Relaxed crystal structures

Ta7Si (P63/mmc), relaxed in r2SCAN:
{"group": "P6_3/mmc", "cell": {"a": 4.567, "c": 15.561}, "sites": [["Ta", "2c", "1/3", "2/3", 0.25], ["Ta", "4e", 0, 0, 0.0905], ["Ta", "4f", "1/3", "2/3", 0.0321], ["Ta", "4f", "1/3", "2/3", 0.6616], ["Si", "2b", 0, 0, 0.25]]}

Ta7Si (Pm-3), relaxed in r2SCAN:
{"group": "Pm-3", "cell": {"a": 5.196}, "sites": [["Si", "1a", 0, 0, 0], ["Ta", "1b", 0.5, 0.5, 0.5], ["Ta", "6f", 0.2509, 0, 0.5]]}

Ta7Si (P4/mbm), relaxed in r2SCAN:
{"group": "P4/mbm", "cell": {"a": 6.399, "c": 27.324}, "sites": [["Ta", "4g", 0.1643, 0.6643, 0], ["Ta", "8k", 0.3393, 0.8393, 0.0895], ["Ta", "8k", 0.186, 0.686, 0.1789], ["Si", "4e", 0, 0, 0.0455], ["Si", "4e", 0, 0, 0.1381], ["Ta", "4e", 0, 0, 0.2444], ["Ta", "4f", 0, 0.5, 0.2528], ["Ta", "8k", 0.2461, 0.7461, 0.3111], ["Ta", "4e", 0, 0, 0.374], ["Ta", "4f", 0, 0.5, 0.3731], ["Ta", "8k", 0.2497, 0.7497, 0.4371], ["Ta", "2b", 0, 0, 0.5], ["Ta", "2c", 0, 0.5, 0.5]]}

Ta7Si (Cmcm), relaxed in r2SCAN:
{"group": "Cmcm", "cell": {"a": 3.444, "b": 10.027, "c": 16.288}, "sites": [["Ta", "4c", 0, 0.0566, 0.25], ["Ta", "8f", 0, 0.7442, 0.156], ["Ta", "8f", 0, 0.4544, 0.0993], ["Ta", "8f", 0, 0.1482, 0.0289], ["Si", "4c", 0, 0.355, 0.25]]}

Ta7Si (C2/m), relaxed in r2SCAN:
{"group": "C2/m", "cell": {"a": 10.055, "b": 3.419, "c": 16.806, "beta": 103.98}, "sites": [["Ta", "4i", 0.1512, 0, 0.0251], ["Ta", "4i", 0.5052, 0, 0.123], ["Si", "4i", 0.799, 0, 0.1212], ["Ta", "4i", 0.2284, 0, 0.2163], ["Ta", "4i", 0.9598, 0, 0.2726], ["Ta", "4i", 0.6804, 0, 0.3406], ["Ta", "4i", 0.4076, 0, 0.4026], ["Ta", "4i", 0.135, 0, 0.4669]]}

Ta7Si (P4/mmm), relaxed in r2SCAN:
{"group": "P4/mmm", "cell": {"a": 12.774, "c": 3.422}, "sites": [["Ta", "1b", 0, 0, 0.5], ["Ta", "4l", 0.1983, 0, 0], ["Ta", "2f", 0, 0.5, 0], ["Ta", "4j", 0.2511, 0.2511, 0], ["Ta", "4n", 0.2418, 0.5, 0], ["Ta", "1c", 0.5, 0.5, 0], ["Si", "4k", 0.1468, 0.1468, 0.5], ["Ta", "8q", 0.3636, 0.1179, 0.5], ["Ta", "4k", 0.3752, 0.3752, 0.5]]}

Ta7Si (C2/m), relaxed in r2SCAN:
{"group": "C2/m", "cell": {"a": 24.222, "b": 3.418, "c": 16.312, "beta": 124.34}, "sites": [["Ta", "2b", 0, 0.5, 0], ["Ta", "4i", 0.1253, 0, 0.0752], ["Ta", "4i", 0.0238, 0, 0.1729], ["Si", "4i", 0.5749, 0, 0.9273], ["Si", "4i", 0.6097, 0, 0.1828], ["Ta", "4i", 0.1287, 0, 0.8759], ["Ta", "4i", 0.1886, 0, 0.3141], ["Ta", "4i", 0.714, 0, 0.0316], ["Ta", "4i", 0.7421, 0, 0.2426], ["Ta", "4i", 0.5314, 0, 0.7294], ["Ta", "4i", 0.6188, 0, 0.3602], ["Ta", "4i", 0.3066, 0, 0.1856], ["Ta", "4i", 0.0601, 0, 0.4304], ["Ta", "4i", 0.7853, 0, 0.4759], ["Ta", "4i", 0.3441, 0, 0.4083], ["Ta", "4i", 0.0946, 0, 0.6586], ["Ta", "2d", 0, 0.5, 0.5]]}

Ta7Si (C2/m), relaxed in r2SCAN:
{"group": "C2/m", "cell": {"a": 18.551, "b": 3.409, "c": 18.175, "beta": 104.07}, "sites": [["Ta", "2b", 0, 0.5, 0], ["Ta", "4i", 0.0988, 0, 0.9271], ["Ta", "4i", 0.1019, 0, 0.1244], ["Si", "4i", 0.65, 0, 0.0376], ["Si", "4i", 0.5004, 0, 0.1461], ["Ta", "4i", 0.2583, 0, 0.061], ["Ta", "4i", -0.002, 0, 0.25], ["Ta", "4i", 0.7447, 0, 0.1786], ["Ta", "4i", 0.375, 0, 0.2077], ["Ta", "4i", 0.6208, 0, 0.2695], ["Ta", "4i", 0.2452, 0, 0.3036], ["Ta", "4i", 0.8707, 0, 0.3368], ["Ta", "4i", 0.4979, 0, 0.3756], ["Ta", "4i", 0.1241, 0, 0.4024], ["Ta", "4i", 0.7479, 0, 0.4339], ["Ta", "4i", 0.3726, 0, 0.4675], ["Ta", "2c", 0, 0, 0.5]]}

Ta7Si (C2/m), relaxed in r2SCAN:
{"group": "C2/m", "cell": {"a": 18.57, "b": 3.401, "c": 36.385, "beta": 104.04}, "sites": [["Ta", "4i", 0.8105, 0, 0.129], ["Si", "4i", 0.9603, 0, 0.1472], ["Si", "4i", 0.6598, 0, 0.1103], ["Si", "4i", 0.8109, 0, 0.202], ["Si", "4i", 0.8111, 0, 0.0559], ["Ta", "4i", 0.5688, 0, 0.1593], ["Ta", "4i", 0.0521, 0, 0.0984], ["Ta", "4i", 0.2114, 0, 0.1655], ["Ta", "4i", 0.4103, 0, 0.0917], ["Ta", "4i", 0.4123, 0, 0.1908], ["Ta", "4i", 0.2099, 0, 0.068], ["Ta", "4i", 0.055, 0, 0.2179], ["Ta", "4i", 0.5642, 0, 0.0392], ["Ta", "4i", 0.6855, 0, 0.2328], ["Ta", "4i", 0.9334, 0, 0.0238], ["Ta", "4i", 0.3087, 0, 0.254], ["Ta", "4i", 0.3103, 0, 0.0031], ["Ta", "4i", 0.9313, 0, 0.2637], ["Ta", "4i", 0.5557, 0, 0.2803], ["Ta", "4i", 0.1815, 0, 0.2972], ["Ta", "4i", 0.8085, 0, 0.3169], ["Ta", "4i", 0.4346, 0, 0.3301], ["Ta", "4i", 0.0586, 0, 0.3453], ["Ta", "4i", 0.6838, 0, 0.3627], ["Ta", "4i", 0.31, 0, 0.3798], ["Ta", "4i", 0.9363, 0, 0.3951], ["Ta", "4i", 0.561, 0, 0.4106], ["Ta", "4i", 0.186, 0, 0.4273], ["Ta", "4i", 0.8115, 0, 0.4438], ["Ta", "4i", 0.4369, 0, 0.4599], ["Ta", "4i", 0.0618, 0, 0.4754], ["Ta", "4i", 0.6871, 0, 0.4918]]}

Ta7Si (Pmmm), relaxed in r2SCAN:
{"group": "Pmmm", "cell": {"a": 9.016, "b": 18.12, "c": 3.417}, "sites": [["Ta", "1c", 0, 0, 0.5], ["Ta", "4y", 0.2024, 0.1004, 0], ["Si", "2j", 0.2907, 0, 0.5], ["Si", "2n", 0, 0.1463, 0.5], ["Ta", "1b", 0.5, 0, 0], ["Ta", "2m", 0, 0.2516, 0], ["Ta", "2p", 0.5, 0.1173, 0.5], ["Ta", "4z", 0.2477, 0.2372, 0.5], ["Ta", "2o", 0.5, 0.2387, 0], ["Ta", "4y", 0.2523, 0.3694, 0], ["Ta", "2n", 0, 0.3764, 0.5], ["Ta", "2p", 0.5, 0.3686, 0.5], ["Ta", "1e", 0, 0.5, 0], ["Ta", "1f", 0.5, 0.5, 0], ["Ta", "2l", 0.2538, 0.5, 0.5]]}

Ta7Si (P2/m), relaxed in r2SCAN:
{"group": "P2/m", "cell": {"a": 10.027, "b": 3.421, "c": 18.092, "beta": 115.94}, "sites": [["Ta", "1b", 0, 0.5, 0], ["Ta", "2m", 0.2024, 0, 0.9486], ["Ta", "2m", 0.2003, 0, 0.1468], ["Si", "2n", 0.2986, 0.5, 0.0709], ["Si", "2n", 0.0005, 0.5, 0.146], ["Ta", "2m", 0.5104, 0, 0.1221], ["Ta", "2m", 0.0012, 0, 0.2514], ["Ta", "1e", 0.5, 0.5, 0], ["Ta", "2n", 0.4834, 0.5, 0.2379], ["Ta", "2n", 0.7593, 0.5, 0.1806], ["Ta", "2n", 0.2433, 0.5, 0.2999], ["Ta", "2m", 0.7425, 0, 0.3075], ["Ta", "2m", 0.4915, 0, 0.3671], ["Ta", "2m", 0.252, 0, 0.4347], ["Ta", "2n", -0.0006, 0.5, 0.3771], ["Ta", "2n", 0.7416, 0.5, 0.4347], ["Ta", "1c", 0, 0, 0.5], ["Ta", "1h", 0.5, 0.5, 0.5]]}

Ta7Si (Im-3m), relaxed in r2SCAN:
{"group": "Im-3m", "cell": {"a": 6.518}, "sites": [["Si", "2a", 0, 0, 0], ["Ta", "6b", 0, 0.5, 0.5], ["Ta", "8c", 0.25, 0.25, 0.25]]}

Ta7Si (P21/m), relaxed in r2SCAN:
{"group": "P2_1/m", "cell": {"a": 7.077, "b": 3.392, "c": 23.28, "beta": 93.35}, "sites": [["Ta", "2e", -0.0023, 0.25, 0.2115], ["Ta", "2e", 0.094, 0.25, 0.6931], ["Ta", "2e", 0.1533, 0.25, 0.4912], ["Ta", "2e", 0.1531, 0.25, 0.0164], ["Ta", "2e", 0.24, 0.25, 0.3525], ["Ta", "2e", 0.3078, 0.25, 0.8265], ["Ta", "2e", 0.3787, 0.25, 0.1459], ["Ta", "2e", 0.5421, 0.25, 0.9514], ["Ta", "2e", 0.5663, 0.25, 0.5482], ["Ta", "2e", 0.6093, 0.25, 0.267], ["Ta", "2e", 0.7017, 0.25, 0.7556], ["Ta", "2e", 0.7494, 0.25, 0.4044], ["Ta", "2e", 0.7668, 0.25, 0.0791], ["Ta", "2e", 0.9245, 0.25, 0.8865], ["Si", "2e", 0.4709, 0.25, 0.6556], ["Si", "2e", 0.953, 0.25, 0.5867]]}
